Relaxed point defects in MgGeO3 (Cmcm)

Each is one defect in a periodic cell, named by the atoms that it adds and removes. Nearby atoms may have rearranged, and its site needn't be the most stable one. Unless it was free, the lattice is the bulk crystal's, which may come from another functional.

K in place of one Mg atom (Ge24KMg23O72, charge +1), loosely relaxed in r2SCAN:
120
Lattice="8.4284 0 -6.9308 8.4284 0 6.9308 0 -9.3411 -6.9308" pbc="T T T"
O 6.737 -8.245 -11.375
O 9.963 -8.225 -10.758
O 8.419 -5.821 -9.909
O 5.685 -8.53 -8.787
O 8.396 -8.514 -8.768
Mg 9.868 -7.096 -8.758
O 2.836 -8.579 -8.685
Mg 8.434 -2.449 -8.722
O 11.265 -8.578 -8.646
Mg 12.664 -7.109 -8.557
O 14.112 -8.53 -8.547
Mg 7.038 -7.023 -8.461
O 5.629 -5.901 -7.366
O 11.229 -5.908 -7.358
O 8.412 -5.892 -7.325
Ge 5.653 -9.339 -6.954
Ge 8.424 -9.337 -6.934
Ge 9.826 -4.675 -6.936
Ge 7.017 -4.64 -6.918
O 1.535 -8.225 -6.572
O 4.282 -8.121 -6.541
O 7.035 -8.096 -6.545
O 9.791 -8.106 -6.529
O 12.581 -8.146 -6.488
O 5.613 -3.441 -6.521
O 8.426 -3.428 -6.508
O 11.229 -3.44 -6.517
O 15.173 -8.25 -5.967
K 0.089 -6.93 -5.199
Mg 2.803 -6.86 -5.196
Mg 5.611 -6.916 -5.205
Mg 8.426 -6.887 -5.199
Mg 11.21 -6.92 -5.195
Mg 13.975 -6.724 -5.204
O 4.242 -5.448 -5.2
O 7.01 -5.448 -5.2
O 9.826 -5.448 -5.199
O 12.566 -5.408 -5.2
Mg 7.023 -2.264 -5.2
Mg 9.901 -2.311 -5.2
O 5.499 -0.956 -5.201
O 8.497 -0.802 -5.198
O 4.281 -8.12 -3.861
O 7.036 -8.095 -3.857
O 9.79 -8.107 -3.871
O 12.578 -8.146 -3.912
O 5.613 -3.439 -3.879
O 8.426 -3.428 -3.891
O 11.229 -3.44 -3.883
O 2.842 -3.391 -3.837
O 14.013 -3.388 -3.848
Ge 8.424 -9.338 -3.465
Ge 4.215 -4.683 -3.456
Ge 9.826 -4.674 -3.463
Ge 12.624 -4.656 -3.464
Ge 1.406 -4.62 -3.456
Ge 7.017 -4.64 -3.482
Ge 15.446 -4.631 -3.456
Ge 5.507 -0.097 -3.521
Ge 11.336 -0.043 -3.45
Ge 5.654 -9.337 -3.448
Ge 8.574 -0.123 -3.44
O 2.797 -5.902 -3.064
O 8.411 -5.891 -3.074
O 14.044 -5.905 -3.085
O 7.046 -1.17 -3.121
O 5.628 -5.9 -3.033
O 11.229 -5.909 -3.041
O 4.162 -1.262 -3.015
O 9.908 -1.313 -3.015
O 12.71 -1.235 -3.024
Mg 7.038 -7.023 -1.94
Mg 12.663 -7.111 -1.844
Mg 14.021 -2.45 -1.795
Mg 2.813 -2.449 -1.774
O 1.408 -3.88 -1.726
O 4.209 -3.91 -1.731
O 7.009 -3.861 -1.743
O 9.837 -3.88 -1.742
O 12.638 -3.91 -1.738
O 15.438 -3.861 -1.726
Mg 5.593 -2.45 -1.678
Mg 8.434 -2.451 -1.673
Mg 11.242 -2.448 -1.693
O 8.394 -8.514 -1.63
Mg 9.867 -7.096 -1.637
O 8.419 -5.821 -0.49
O 1.478 -1.312 -0.452
O 12.589 -1.262 -0.456
O 7.037 -1.203 -0.472
O 5.615 -5.905 -0.383
O 11.225 -5.902 -0.405
O 4.281 -1.236 -0.447
O 9.794 -1.214 -0.44
O 15.475 -1.173 -0.35
Ge 4.195 -4.655 -0.006
Ge 12.644 -4.684 -0.014
Ge 7.017 -4.631 -0.013
Ge 9.834 -4.62 -0.012
Ge 0.144 -0.121 -0.025
Ge 13.935 -0.098 0.048
Ge 2.906 -0.043 -0.02
Ge 11.191 -0.006 0.004
O 5.584 -3.388 0.379
O 8.422 -3.374 0.392
O 11.271 -3.391 0.367
O 6.88 -5.217 1.731
O 10.015 -5.187 1.731
Mg 12.555 -2.357 1.731
Mg 4.274 -2.266 1.732
Mg 7.029 -2.271 1.732
Mg 9.786 -2.262 1.731
O 2.875 -0.83 1.73
O 5.665 -0.774 1.73
O 8.403 -0.774 1.731
O 11.187 -0.81 1.731
O 8.422 -3.374 3.069
Ge 11.191 -0.007 3.458
O 7.037 -1.203 3.933
O 9.794 -1.215 3.902

K in place of one Mg atom (Ge24KMg23O72, charge +3), loosely relaxed in r2SCAN:
120
Lattice="8.4284 0 -6.9308 8.4284 0 6.9308 0 -9.3411 -6.9308" pbc="T T T"
O 9.964 -8.157 -10.782
O 6.811 -7.757 -10.549
Ge 5.526 -9.248 -10.406
O 8.584 -5.871 -9.832
O 5.721 -5.956 -8.954
O 8.487 -8.599 -8.697
O 11.256 -8.614 -8.693
Mg 9.88 -7.116 -8.704
O 5.565 -8.626 -8.629
Mg 4.123 -7.211 -8.578
Mg 8.49 -2.34 -8.577
O 7.086 -3.788 -8.53
Mg 7.093 -7.297 -8.409
O 5.628 -5.795 -7.459
O 11.263 -5.895 -7.391
O 8.395 -5.868 -7.306
Ge 9.869 -4.676 -6.954
Ge 7.106 -4.552 -6.827
O 15.329 -8.151 -6.619
O 1.475 -8.125 -6.631
O 12.599 -8.121 -6.592
O 4.22 -8.127 -6.541
O 7.026 -8.138 -6.532
O 9.805 -8.127 -6.542
O 5.614 -3.413 -6.509
O 8.51 -3.396 -6.469
O 11.274 -3.441 -6.533
Mg 13.872 -6.989 -5.69
Mg 2.783 -6.89 -5.303
Mg 8.432 -6.925 -5.264
O 4.284 -5.455 -5.26
Mg 9.813 -2.218 -5.269
O 6.985 -5.475 -5.229
O 12.634 -5.477 -5.206
O 9.837 -5.447 -5.214
Mg 7.017 -2.096 -5.157
O 8.437 -0.653 -5.206
Mg 11.201 -6.928 -5.125
Mg 5.605 -6.977 -4.999
O 14.743 -6.422 -4.071
O 4.266 -8.145 -3.911
O 7.017 -8.144 -3.916
O 9.796 -8.11 -3.909
O 12.561 -8.078 -3.897
O 2.868 -3.38 -3.87
O 5.631 -3.398 -3.934
O 8.417 -3.394 -3.936
O 11.228 -3.416 -3.942
O 14.168 -3.828 -3.835
Ge 1.478 -4.633 -3.476
Ge 4.246 -4.639 -3.496
Ge 7.029 -4.631 -3.545
Ge 9.795 -4.638 -3.499
Ge 12.535 -4.618 -3.504
Ge 8.596 -0.023 -3.455
Ge 11.32 -0.047 -3.499
O 7.036 -1.039 -3.153
O 2.883 -5.878 -3.084
O 5.65 -5.875 -3.051
O 8.406 -5.864 -3.089
O 11.238 -5.882 -3.063
Ge 15.579 -4.751 -3.118
O 9.875 -1.294 -3.069
O 12.682 -1.306 -3.081
O 4.217 -1.221 -3.084
Mg 4.186 -7.145 -1.895
O 7.014 -3.719 -1.873
Mg 5.593 -2.304 -1.883
O 5.601 -8.596 -1.796
O 8.405 -8.563 -1.772
O 11.202 -8.614 -1.782
Mg 7.004 -7.128 -1.818
Mg 9.812 -7.12 -1.795
O 12.644 -3.858 -1.762
O 9.829 -3.847 -1.768
Mg 2.841 -2.425 -1.768
Mg 8.479 -2.343 -1.788
O 4.283 -3.867 -1.741
O 1.433 -3.849 -1.738
Mg 11.25 -2.395 -1.73
Mg 14.056 -2.401 -1.645
O 11.25 -5.86 -0.454
O 8.376 -5.767 -0.526
O 7.028 -1.239 -0.496
O 5.716 -5.835 -0.394
O 4.204 -1.276 -0.436
O 9.825 -1.253 -0.441
O 12.637 -1.254 -0.438
O 15.469 -1.251 -0.4
O 1.38 -1.242 -0.421
Ge 7.036 -4.501 -0.281
Ge 14.02 -0.047 -0.075
Ge 8.423 -9.289 -0.036
Ge 4.219 -4.655 -0.026
Ge 9.831 -4.625 -0.035
Ge 12.582 -4.571 0.01
Ge 5.614 -0.055 0.01
Ge 8.428 -0.062 0.015
Ge 2.804 -0.026 -0.039
Ge 11.216 0 -0.029
O 8.386 -3.435 0.423
O 11.23 -3.351 0.368
O 5.667 -3.481 0.49
Mg 4.166 -2.219 1.539
K 8.364 -6.865 1.692
O 10.031 -5.236 1.702
Mg 9.864 -2.251 1.7
O 5.641 -0.864 1.712
O 2.811 -0.793 1.701
O 8.414 -0.838 1.722
O 11.225 -0.771 1.703
O 14.023 -0.688 1.723
Mg 7.048 -2.36 1.837
Mg 12.653 -2.192 1.768
O 8.368 -3.565 3.024
Ge 5.643 -0.074 3.441
Ge 8.416 -0.027 3.433
Ge 11.195 -0.012 3.428
O 7.025 -1.294 3.874
O 9.812 -1.255 3.853

K in place of one Mg atom (Ge24KMg23O72, charge +2, atomic moments summing to 0.9 μB), loosely relaxed in r2SCAN:
120
Lattice="8.4284 0 -6.9308 8.4284 0 6.9308 0 -9.3411 -6.9308" pbc="T T T"
K 8.427 -6.991 -12.111
O 6.927 -8.158 -10.697
O 9.935 -8.174 -10.722
O 8.436 -5.776 -9.894
O 8.476 -8.586 -8.66
O 14.031 -8.592 -8.688
Mg 7.066 -7.255 -8.678
Mg 4.139 -7.234 -8.656
Mg 9.892 -7.134 -8.689
Mg 12.65 -7.125 -8.672
O 5.59 -8.626 -8.638
O 11.276 -8.592 -8.638
O 5.622 -5.891 -7.91
O 8.448 -5.869 -7.407
O 11.278 -5.909 -7.339
Ge 5.624 -9.331 -6.913
Ge 8.443 -9.339 -6.923
Ge 11.238 -9.336 -6.916
Ge 9.889 -4.667 -6.932
Ge 7.118 -4.587 -6.941
O 1.498 -8.174 -6.603
O 15.356 -8.19 -6.6
O 5.616 -3.529 -6.582
O 4.224 -8.103 -6.534
O 7.03 -8.086 -6.54
O 9.834 -8.095 -6.512
O 12.647 -8.129 -6.503
O 11.279 -3.461 -6.495
O 8.486 -3.43 -6.489
Mg 14.062 -6.995 -5.4
Mg 2.795 -6.928 -5.25
O 4.27 -5.495 -5.295
O 6.98 -5.506 -5.313
Mg 8.426 -6.945 -5.217
Mg 11.24 -6.941 -5.16
O 9.83 -5.473 -5.213
Mg 9.836 -2.231 -5.2
O 5.608 -0.815 -5.195
O 11.253 -0.81 -5.201
O 8.435 -0.743 -5.196
O 12.675 -5.492 -5.098
O 15.233 -5.29 -5.073
Mg 7.038 -2.207 -5.124
Mg 5.612 -6.987 -4.98
O 4.233 -8.135 -3.888
O 7.021 -8.117 -3.893
O 9.824 -8.102 -3.886
O 12.634 -8.105 -3.864
O 5.622 -3.465 -3.941
O 8.388 -3.455 -3.915
O 2.881 -3.397 -3.865
O 11.17 -3.432 -3.917
O 13.995 -3.459 -3.783
Ge 8.427 -9.34 -3.475
Ge 4.234 -4.668 -3.476
Ge 7.007 -4.67 -3.482
Ge 9.779 -4.673 -3.477
Ge 1.468 -4.603 -3.457
Ge 5.593 -0.039 -3.452
Ge 8.444 -0.019 -3.452
Ge 11.269 -0.046 -3.455
Ge 12.526 -4.592 -3.446
Ge 15.528 -4.505 -3.434
O 2.835 -5.885 -3.066
O 5.62 -5.915 -3.071
O 8.385 -5.904 -3.09
O 11.205 -5.883 -3.023
O 4.206 -1.255 -3.047
O 7.036 -1.27 -3.046
O 9.827 -1.277 -3.042
O 12.649 -1.266 -3.048
O 14.048 -5.878 -2.503
O 11.214 -8.618 -1.758
O 6.99 -3.873 -1.75
Mg 2.849 -2.418 -1.766
Mg 8.396 -2.407 -1.786
O 8.42 -8.568 -1.74
Mg 7.014 -7.131 -1.719
Mg 9.82 -7.126 -1.71
O 1.44 -3.857 -1.726
O 4.245 -3.902 -1.731
O 9.8 -3.86 -1.748
O 12.57 -3.838 -1.728
O 15.501 -3.798 -1.72
Mg 5.615 -2.404 -1.693
Mg 11.181 -2.366 -1.686
Mg 14.027 -2.408 -1.746
Mg 0.052 -2.346 -1.71
O 8.393 -5.823 -0.473
O 5.633 -5.901 -0.379
O 11.208 -5.866 -0.441
O 1.4 -1.276 -0.421
O 4.227 -1.26 -0.416
O 12.631 -1.263 -0.418
O 15.463 -1.286 -0.417
O 7.03 -1.227 -0.407
O 9.834 -1.227 -0.407
Ge 4.228 -4.672 0.008
Ge 7.008 -4.629 -0.017
Ge 9.785 -4.621 -0.023
Ge 12.538 -4.593 -0.006
Ge 2.826 -0.054 -0.012
Ge 14.03 -0.071 -0.029
O 5.604 -3.421 0.437
O 8.383 -3.413 0.426
O 11.209 -3.368 0.407
Mg 7.048 -2.198 1.62
O 9.999 -5.243 1.73
Mg 4.218 -2.24 1.686
Mg 9.83 -2.223 1.73
O 5.624 -0.792 1.73
O 8.434 -0.763 1.728
O 11.235 -0.777 1.735
Mg 12.626 -2.229 1.801
O 8.48 -3.365 3.035
Ge 5.628 -0.033 3.469
Ge 11.222 -0.004 3.451
O 7.031 -1.24 3.877
O 9.83 -1.233 3.872
Ge 8.429 -0.013 6.915

K in place of one Mg atom (Ge48KMg47O144, charge -1), relaxed in r2SCAN:
240
Lattice="0 0 -13.8616 8.4284 9.3411 -6.9308 8.4284 -9.3411 -6.9308" pbc="T T T"
O 15.359 1.16 -24.589
Ge 14.019 -0.039 -24.24
O 15.454 -1.27 -23.825
O 12.62 -1.247 -23.825
O 12.654 -3.883 -22.53
Mg 11.255 -2.41 -22.511
Mg 14.061 -2.428 -22.504
O 11.23 0.793 -22.524
O 14.02 0.775 -22.5
Mg 12.637 2.249 -22.532
O 11.233 -5.879 -21.21
O 9.834 -1.209 -21.215
O 12.645 -1.219 -21.206
O 15.454 -1.226 -21.204
O 11.236 3.44 -21.214
Ge 12.642 -4.658 -20.79
Ge 9.836 -4.61 -20.801
Ge 11.238 0.012 -20.791
Ge 14.044 0.009 -20.787
Ge 9.833 4.671 -20.791
O 8.428 -3.367 -20.395
O 11.276 -3.379 -20.411
O 9.83 1.244 -20.372
O 12.634 1.242 -20.362
O 15.451 1.236 -20.365
O 8.428 5.894 -20.366
O 11.237 5.896 -20.37
K 8.429 -6.98 -19.06
O 6.866 -5.224 -19.06
O 9.99 -5.223 -19.06
Mg 7.028 -2.235 -19.06
Mg 9.828 -2.235 -19.061
Mg 12.631 -2.238 -19.06
O 8.428 -0.767 -19.06
O 11.231 -0.773 -19.06
O 14.044 -0.783 -19.06
Mg 8.428 2.424 -19.06
Mg 11.24 2.423 -19.06
Mg 14.048 2.428 -19.06
O 7.022 3.882 -19.06
O 9.834 3.881 -19.06
O 12.643 3.884 -19.06
Mg 7.02 7.097 -19.06
Mg 9.836 7.097 -19.06
O 8.428 8.578 -19.06
O 12.634 1.243 -17.758
O 15.452 1.236 -17.754
O 8.428 5.895 -17.754
O 11.238 5.896 -17.75
O 5.58 -3.379 -17.709
O 8.428 -3.366 -17.725
O 11.277 -3.379 -17.71
O 7.026 1.244 -17.748
O 9.831 1.244 -17.748
O 5.619 5.896 -17.75
Ge 12.642 -4.658 -17.33
Ge 7.021 -4.609 -17.32
Ge 9.835 -4.608 -17.319
Ge 5.619 0.012 -17.328
Ge 8.428 0.013 -17.327
Ge 11.238 0.012 -17.329
Ge 14.045 0.009 -17.334
Ge 4.215 4.671 -17.325
Ge 7.024 4.671 -17.329
Ge 9.833 4.671 -17.33
Ge 8.428 9.327 -17.307
O 5.624 -5.88 -16.91
O 11.232 -5.88 -16.911
O 4.211 -1.219 -16.914
O 7.023 -1.209 -16.905
O 9.834 -1.209 -16.904
O 12.645 -1.218 -16.914
O 15.454 -1.226 -16.916
O 5.621 3.44 -16.905
O 8.428 3.441 -16.907
O 11.236 3.44 -16.906
O 8.428 -5.798 -16.837
O 8.428 -8.549 -15.587
Mg 7.009 -7.099 -15.635
Mg 9.848 -7.099 -15.63
O 4.202 -3.883 -15.59
O 12.654 -3.883 -15.59
O 7.012 -3.847 -15.582
O 9.844 -3.848 -15.582
Mg 2.796 -2.428 -15.615
Mg 5.601 -2.41 -15.608
Mg 8.428 -2.401 -15.593
Mg 11.255 -2.41 -15.608
Mg 14.061 -2.428 -15.616
O 2.837 0.775 -15.62
O 5.627 0.794 -15.595
O 8.428 0.798 -15.593
O 11.23 0.793 -15.595
O 14.02 0.774 -15.62
Mg 4.219 2.25 -15.586
Mg 12.637 2.249 -15.588
Mg 7.024 2.256 -15.598
Mg 9.832 2.256 -15.598
O 7.029 5.452 -15.593
O 9.828 5.451 -15.593
Mg 8.429 6.918 -15.593
O 5.619 -5.896 -14.288
O 8.429 -5.892 -14.264
O 11.238 -5.896 -14.288
O 1.403 -1.27 -14.295
O 15.455 -1.27 -14.295
O 4.236 -1.247 -14.295
O 7.029 -1.222 -14.282
O 9.828 -1.222 -14.282
O 12.621 -1.247 -14.295
O 5.618 3.444 -14.282
O 8.428 3.439 -14.281
O 11.238 3.444 -14.282
Ge 8.428 -9.334 -13.856
Ge 4.213 -4.671 -13.864
Ge 7.023 -4.665 -13.864
Ge 9.833 -4.665 -13.863
Ge 2.838 -0.039 -13.879
Ge 5.63 0.005 -13.861
Ge 8.428 0.008 -13.861
Ge 11.227 0.005 -13.86
Ge 14.019 -0.039 -13.88
Ge 7.024 4.669 -13.86
Ge 9.833 4.669 -13.86
O 1.498 1.159 -13.53
O 15.358 1.16 -13.531
O 5.615 -3.439 -13.436
O 8.428 -3.431 -13.436
O 11.241 -3.439 -13.436
O 4.231 1.22 -13.446
O 7.028 1.237 -13.438
O 9.828 1.237 -13.438
O 12.626 1.22 -13.447
O 5.63 5.907 -13.444
O 8.428 5.9 -13.44
O 11.226 5.907 -13.444
Mg 8.428 -6.903 -12.129
O 7.017 -5.448 -12.129
O 9.84 -5.448 -12.129
Mg 4.228 -2.265 -12.13
Mg 12.629 -2.265 -12.13
Mg 7.029 -2.249 -12.129
Mg 9.827 -2.248 -12.129
O 2.83 -0.818 -12.129
O 5.626 -0.79 -12.129
O 8.428 -0.78 -12.129
O 11.23 -0.79 -12.129
O 14.026 -0.818 -12.129
Mg 5.612 2.421 -12.13
Mg 8.428 2.422 -12.129
Mg 11.244 2.421 -12.129
Mg 2.779 2.457 -12.123
Mg 14.077 2.457 -12.132
O 4.234 3.894 -12.129
O 7.025 3.882 -12.129
O 9.831 3.881 -12.129
O 12.623 3.894 -12.129
Mg 7.021 7.097 -12.129
Mg 9.835 7.098 -12.129
O 8.428 8.557 -12.129
O 5.616 -3.439 -10.822
O 8.428 -3.431 -10.823
O 11.241 -3.439 -10.823
O 4.231 1.22 -10.811
O 7.028 1.237 -10.82
O 9.828 1.237 -10.82
O 12.625 1.22 -10.812
O 5.63 5.907 -10.814
O 8.428 5.9 -10.818
O 11.227 5.907 -10.815
O 1.498 1.16 -10.727
Ge 8.428 -9.334 -10.402
Ge 4.213 -4.671 -10.395
Ge 7.024 -4.665 -10.394
Ge 9.833 -4.664 -10.395
Ge 2.837 -0.039 -10.378
Ge 5.63 0.005 -10.398
Ge 8.428 0.008 -10.398
Ge 11.227 0.005 -10.398
Ge 7.024 4.669 -10.398
Ge 9.833 4.669 -10.399
O 5.619 -5.896 -9.97
O 8.429 -5.892 -9.994
O 11.237 -5.896 -9.971
O 1.402 -1.27 -9.963
O 4.236 -1.247 -9.963
O 7.029 -1.222 -9.976
O 9.828 -1.222 -9.976
O 5.618 3.444 -9.976
O 8.428 3.439 -9.978
O 11.238 3.444 -9.976
O 8.428 -8.549 -8.671
O 4.202 -3.883 -8.668
O 7.012 -3.847 -8.676
O 9.844 -3.847 -8.676
Mg 8.428 -2.401 -8.666
O 5.627 0.793 -8.663
O 8.428 0.798 -8.666
Mg 4.219 2.249 -8.671
Mg 7.024 2.256 -8.661
Mg 9.832 2.256 -8.661
O 7.029 5.452 -8.665
O 9.828 5.451 -8.665
Mg 8.429 6.918 -8.665
Mg 7.008 -7.1 -8.622
Mg 9.848 -7.099 -8.63
Mg 2.796 -2.428 -8.642
Mg 5.601 -2.41 -8.65
O 2.836 0.774 -8.637
O 8.428 -5.799 -7.422
O 7.022 -1.209 -7.354
O 5.621 3.44 -7.353
O 8.428 3.441 -7.352
O 5.624 -5.88 -7.348
O 1.402 -1.225 -7.342
O 4.211 -1.219 -7.345
Ge 8.429 9.327 -6.951
Ge 4.214 -4.658 -6.929
Ge 7.021 -4.609 -6.939
Ge 2.812 0.009 -6.924
Ge 5.618 0.012 -6.93
Ge 8.428 0.014 -6.931
Ge 4.215 4.67 -6.933
Ge 7.023 4.671 -6.93
O 5.58 -3.379 -6.549
O 1.404 1.237 -6.504
O 4.222 1.242 -6.5
O 7.025 1.244 -6.51
O 5.619 5.896 -6.509
Mg 4.226 -2.238 -5.198
O 2.812 -0.783 -5.198
O 5.625 -0.773 -5.198
Mg 2.809 2.428 -5.198
Mg 5.616 2.422 -5.198
O 4.214 3.885 -5.198
O 1.405 1.237 -3.892
O 4.223 1.242 -3.896
Ge 4.214 -4.658 -3.468
Ge 2.812 0.009 -3.472
O 1.402 -1.226 -3.054
